Relaxed structures: Fm-3m Ar(110) on Cmc21 BaZnF4(010)

4 cells of Ar(110) on 3 of BaZnF4(010), with [1-10] along [10-1]; the film is strained by −0.3% and −3.6% in the plane and +2.6% along its normal. The learned potential PET-MAD placed the film on the substrate, for up to three pairs of terminations. DFT then relaxed up to 6 Å on each side of the interface, with the rest of the substrate held and the rest of the film rigid, and the same atoms of each slab alone.

The interface (Ar40Ba18F72Zn18), relaxed in r2SCAN+rVV10:
148
Lattice="4.2128 5.7647 0 -8.4256 5.7647 0 0 0 56" pbc="T T F"
F -6.321 4.337 7.58
F -2.108 4.337 7.58
F 2.104 4.337 7.58
F -2.107 1.526 8.008
F -6.319 7.291 8.008
F -2.107 7.291 8.008
Ba -4.216 2.943 8.52
Ba -0.003 2.943 8.52
Ba -4.216 8.707 8.52
Zn -6.32 5.641 9.019
Zn -2.107 5.641 9.019
Zn 2.106 5.641 9.019
F -4.212 5.594 9.274
F 0.001 5.594 9.274
F -4.212 11.359 9.274
F -2.105 3.821 10.105
F 2.108 3.821 10.105
F -2.105 9.586 10.105
F -6.318 6.627 10.767
F -2.105 6.627 10.767
F 2.107 6.627 10.767
F 0.001 2.649 11.508
F -4.212 8.413 11.508
F 0.001 8.413 11.508
Zn -2.106 2.677 11.703
Zn -6.319 8.441 11.703
Zn -2.106 8.441 11.703
Ba -4.213 5.754 12.483
Ba 0 5.754 12.483
Ba -4.213 11.519 12.483
F -2.106 4.236 12.873
F 2.106 4.236 12.873
F -2.106 10.001 12.873
F -2.106 1.475 13.277
F -6.319 7.24 13.277
F -2.106 7.24 13.277
F -4.213 4.358 14.704
F 0 4.358 14.704
F -4.213 10.122 14.704
F 0 1.354 15.109
F -4.213 7.119 15.109
F 0 7.119 15.109
Ba -2.106 2.872 15.498
Ba -6.319 8.636 15.498
Ba -2.106 8.636 15.498
Zn -4.213 5.557 16.291
Zn 0 5.557 16.291
Zn -4.213 11.321 16.291
F -6.319 5.519 16.463
F -2.106 5.519 16.463
F 2.106 5.519 16.463
F -4.213 3.696 17.172
F 0 3.696 17.172
F -4.213 9.46 17.172
F 0 0.813 17.972
F -4.213 6.578 17.972
F 0 6.578 17.972
F -2.106 2.636 18.681
F -6.319 8.401 18.681
F -2.106 8.401 18.681
Zn 0 2.674 18.854
Zn -4.213 8.439 18.854
Zn 0 8.439 18.854
Ba -6.319 5.754 19.647
Ba -2.106 5.754 19.647
Ba 2.106 5.754 19.647
F -4.213 4.236 20.036
F 0 4.236 20.036
F -4.213 10.001 20.036
F 0 1.475 20.44
F -4.213 7.24 20.44
F 0 7.24 20.44
F -6.319 4.358 21.868
F -2.106 4.358 21.868
F 2.106 4.358 21.868
F -6.319 7.119 22.272
F -2.106 7.119 22.272
F 2.106 7.119 22.272
Ba 0 2.861 22.695
Ba -4.213 8.625 22.697
Ba 0 8.625 22.699
Zn -6.321 5.558 23.442
Zn -2.108 5.558 23.441
Zn 2.108 5.558 23.442
F -4.214 5.532 23.658
F 0 5.534 23.659
F -4.213 11.295 23.657
F -2.104 3.758 24.397
F 2.103 3.751 24.389
F -2.107 9.519 24.394
F -6.324 6.709 25.04
F -2.109 6.709 25.037
F 2.112 6.711 25.037
F -0.003 2.715 25.903
F -4.21 8.471 25.89
F -0.002 8.474 25.883
Zn -2.113 2.742 26.139
Zn -6.316 8.508 26.132
Zn -2.106 8.507 26.137
Ba 0 0.053 26.638
Ba -4.213 5.809 26.627
Ba -0.002 5.799 26.616
F 2.112 4.391 27.139
F -6.32 4.39 27.151
F -2.111 4.385 27.16
F -6.314 7.202 27.564
F -2.097 7.19 27.562
F 2.086 7.191 27.563
Ar -3.579 8.789 30.026
Ar -0.159 2.192 30.093
Ar 1.759 5.177 30.318
Ar -5.427 5.72 30.322
Ar -1.865 5.474 31.265
Ar 0.267 8.328 31.253
Ar -6.047 8.317 32.786
Ar -3.942 11.204 32.784
Ar -1.196 2.81 33.9
Ar 0.92 5.679 33.971
Ar -2.497 8.064 33.973
Ar -4.623 5.192 34.052
Ar -1.798 5.414 36.297
Ar -6.011 8.296 36.297
Ar 0.308 8.296 36.297
Ar -3.905 11.178 36.297
Ar -0.745 2.531 38.174
Ar -4.958 5.414 38.174
Ar 1.362 5.414 38.174
Ar -2.851 8.296 38.174
Ar -1.798 5.414 40.052
Ar -6.011 8.296 40.052
Ar 0.308 8.296 40.052
Ar -3.905 11.178 40.052
Ar -0.745 2.531 41.929
Ar -4.958 5.414 41.929
Ar 1.362 5.414 41.929
Ar -2.851 8.296 41.929
Ar -1.815 5.414 43.967
Ar -6.027 8.297 43.967
Ar 0.292 8.297 43.967
Ar -3.921 11.179 43.967
Ar -0.758 2.542 45.92
Ar -4.971 5.424 45.92
Ar 1.348 5.424 45.92
Ar -2.865 8.307 45.92
Ar -1.809 5.432 47.911
Ar -6.022 8.314 47.911
Ar 0.297 8.314 47.911
Ar -3.916 11.197 47.911

The strained slab of Fm-3m Ar(110) alone (Ar40), relaxed in r2SCAN+rVV10:
40
Lattice="4.2128 5.7647 0 -8.4256 5.7647 0 0 0 32" pbc="T T F"
Ar -0.273 2.159 7.091
Ar 1.848 5.031 7.082
Ar -5.539 5.785 7.095
Ar -3.435 8.667 7.092
Ar -1.877 5.396 8.012
Ar 0.244 8.273 7.979
Ar -6.041 8.3 9.769
Ar -3.939 11.181 9.764
Ar -1.289 2.884 10.684
Ar -4.48 5.036 10.675
Ar 0.809 5.787 10.66
Ar -2.373 7.928 10.671
Ar -1.791 5.413 13.304
Ar -6.003 8.295 13.304
Ar 0.316 8.295 13.304
Ar -3.897 11.177 13.304
Ar -0.737 2.53 15.182
Ar -4.95 5.413 15.182
Ar 1.369 5.413 15.182
Ar -2.844 8.295 15.182
Ar -1.791 5.413 17.059
Ar -6.003 8.295 17.059
Ar 0.316 8.295 17.059
Ar -3.897 11.177 17.059
Ar -0.737 2.53 18.936
Ar -4.95 5.413 18.936
Ar 1.369 5.413 18.936
Ar -2.844 8.295 18.936
Ar -1.807 5.413 20.974
Ar -6.02 8.296 20.974
Ar 0.299 8.296 20.974
Ar -3.914 11.178 20.974
Ar -0.751 2.541 22.928
Ar -4.964 5.423 22.928
Ar 1.355 5.423 22.928
Ar -2.857 8.306 22.928
Ar -1.802 5.431 24.918
Ar -6.015 8.313 24.918
Ar 0.305 8.313 24.918
Ar -3.908 11.195 24.918
